Relaxed crystal structures

C4O4N2SBr2 (C2/c), relaxed in r2SCAN+D4:
{"group": "C2/c", "cell": {"a": 14.153, "b": 7.3, "c": 10.719, "beta": 128.58}, "sites": [["C", "8f", 0.0407, 0.0643, 0.335], ["C", "8f", 0.0708, 0.1093, 0.8979], ["O", "8f", 0.1228, 0.2325, 0.5606], ["O", "8f", 0.1258, 0.3452, 0.3753], ["N", "8f", 0.0999, 0.2262, 0.43], ["S", "4e", 0, 0.7283, 0.25], ["Br", "8f", 0.1804, 0.1823, 0.1084]]}

C2N2SBr2 (P21/m), relaxed in r2SCAN+D4:
{"group": "P2_1/m", "cell": {"a": 3.956, "b": 7.565, "c": 10.281, "beta": 99.17}, "sites": [["S", "2e", 0.9343, 0.25, 0.0096], ["N", "4f", 0.8439, 0.0867, 0.1031], ["C", "4f", 0.7427, 0.1556, 0.207], ["Br", "4f", 0.6203, 0.0136, 0.3407]]}

C2N2SBr2 (P21/m), relaxed in r2SCAN:
{"group": "P2_1/m", "cell": {"a": 4.084, "b": 7.723, "c": 10.46, "beta": 97.7}, "sites": [["S", "2e", 0.9454, 0.25, 0.0142], ["N", "4f", 0.8527, 0.0897, 0.1055], ["C", "4f", 0.7486, 0.1576, 0.2074], ["Br", "4f", 0.6198, 0.0185, 0.3382]]}

C2N2SF2 (P21/m), relaxed in r2SCAN+D4:
{"group": "P2_1/m", "cell": {"a": 3.735, "b": 7.522, "c": 8.409, "beta": 100.48}, "sites": [["S", "2e", 0.9539, 0.25, 0.0203], ["N", "4f", 0.8712, 0.085, 0.1365], ["C", "4f", 0.7759, 0.1557, 0.2635], ["F", "4f", 0.6856, 0.059, 0.3809]]}

C2N2S (Cm), relaxed in r2SCAN+D4:
{"group": "Cm", "cell": {"a": 7.016, "b": 8.909, "c": 3.85, "beta": 125.6}, "sites": [["S", "2a", 0, 0, 0], ["C", "4b", 0.1684, 0.1402, 0.0154], ["N", "4b", 0.277, 0.2393, 0.023]]}

C4N4S (P-1), relaxed in r2SCAN+D4:
{"group": "P-1", "cell": {"a": 8.385, "b": 10.333, "c": 4.276, "alpha": 70.24, "beta": 55.59, "gamma": 91.59}, "sites": [["S", "2i", 0.9341, 0.1763, 0.0483], ["N", "2i", 0.1143, 0.1101, 0.0144], ["N", "2i", 1.0078, 0.3303, 0.0123], ["C", "2i", 0.2378, 0.2074, -0.0222], ["C", "2i", 0.1763, 0.3354, -0.0254], ["C", "2i", 0.4065, 0.18, -0.0379], ["C", "2i", 0.277, 0.4579, -0.06], ["N", "2i", 0.5407, 0.1588, -0.0371], ["N", "2i", 0.3595, 0.5564, -0.0852]]}

C4N4S (Cm), relaxed in r2SCAN+D4:
{"group": "Cm", "cell": {"a": 13.304, "b": 8.254, "c": 3.822, "beta": 122.17}, "sites": [["S", "2a", 0, 0, 0], ["N", "4b", 0.0832, 0.1497, 0.0305], ["C", "4b", 0.1794, 0.0867, 0.0622], ["C", "4b", 0.2699, 0.1845, 0.0819], ["N", "4b", 0.3446, 0.2578, 0.0872]]}

CON2S2 (P-1), relaxed in r2SCAN+D4:
{"group": "P-1", "cell": {"a": 5.594, "b": 11.33, "c": 4.388, "alpha": 54.62, "beta": 87.11, "gamma": 110.57}, "sites": [["C", "2i", -0.0025, 0.6917, -0.1201], ["S", "2i", 0.2834, 0.6804, 0.0755], ["N", "2i", -0.0234, 0.8246, -0.2104], ["N", "2i", 0.3732, 0.8421, 0.0403], ["S", "2i", 0.1898, 0.9289, -0.1304], ["O", "2i", 0.8601, 0.5977, -0.1666]]}

C2N2S (Pmn21), relaxed in r2SCAN+D4:
{"group": "Pmn2_1", "cell": {"a": 8.925, "b": 3.771, "c": 5.881}, "sites": [["S", "2a", 0, 1.0006, 0], ["C", "4b", 0.1406, 0.1583, 0.1651], ["N", "4b", 0.2413, 0.2591, 0.2708]]}

C4O2N4S2 (C2/m), relaxed in r2SCAN+D4:
{"group": "C2/m", "cell": {"a": 14.526, "b": 7.516, "c": 3.761, "beta": 119.6}, "sites": [["S", "4i", 0.2383, 0, 0.0358], ["N", "8j", 0.1621, 0.1652, 0.0216], ["C", "8j", 0.0791, 0.0949, 0.0117], ["O", "4g", 0, 0.197, 0]]}

C4O2N4S2 (C2/m), relaxed in r2SCAN+D4:
{"group": "C2/m", "cell": {"a": 9.231, "b": 7.543, "c": 4.864, "beta": 99.59}, "sites": [["C", "8j", 0.0844, 0.0945, 0.8569], ["O", "4g", 0, 0.1957, 0], ["N", "8j", 0.1714, 0.1649, 0.7029], ["S", "4i", 0.2515, 0, 0.5634]]}

C4O2N4S2 (C2/m), relaxed in PBE+D3:
{"group": "C2/m", "cell": {"a": 9.442, "b": 7.465, "c": 4.959, "beta": 97.99}, "sites": [["C", "8j", 0.0831, 0.0959, 0.8554], ["O", "4g", 0, 0.1989, 0], ["N", "8j", 0.1688, 0.1677, 0.7002], ["S", "4i", 0.2478, 0, 0.5586]]}

C4O2N4S2 (Pnnm), relaxed in r2SCAN+D4:
{"group": "Pnnm", "cell": {"a": 4.666, "b": 10.083, "c": 7.444}, "sites": [["C", "8h", 0.1724, 0.0784, 0.0958], ["O", "4e", 0, 0, 0.1984], ["N", "8h", 0.1464, 0.6609, 0.3326], ["S", "4g", 0.4828, 0.7639, 0]]}

C4O2N4S2 (P-1), relaxed in r2SCAN+D4:
{"group": "P-1", "cell": {"a": 8.166, "b": 7.522, "c": 4.844, "alpha": 55.08, "beta": 44.88, "gamma": 62.8}, "sites": [["S", "2i", 0.4474, 0.753, 0.0579], ["N", "2i", 0.3105, -0.0012, 0.0272], ["N", "2i", 0.2981, 0.6643, 0.0556], ["C", "2i", 0.1512, 0.0134, 0.0134], ["C", "2i", 0.1434, 0.8213, 0.0318], ["O", "2i", 0.0092, 0.1994, -0.0213]]}
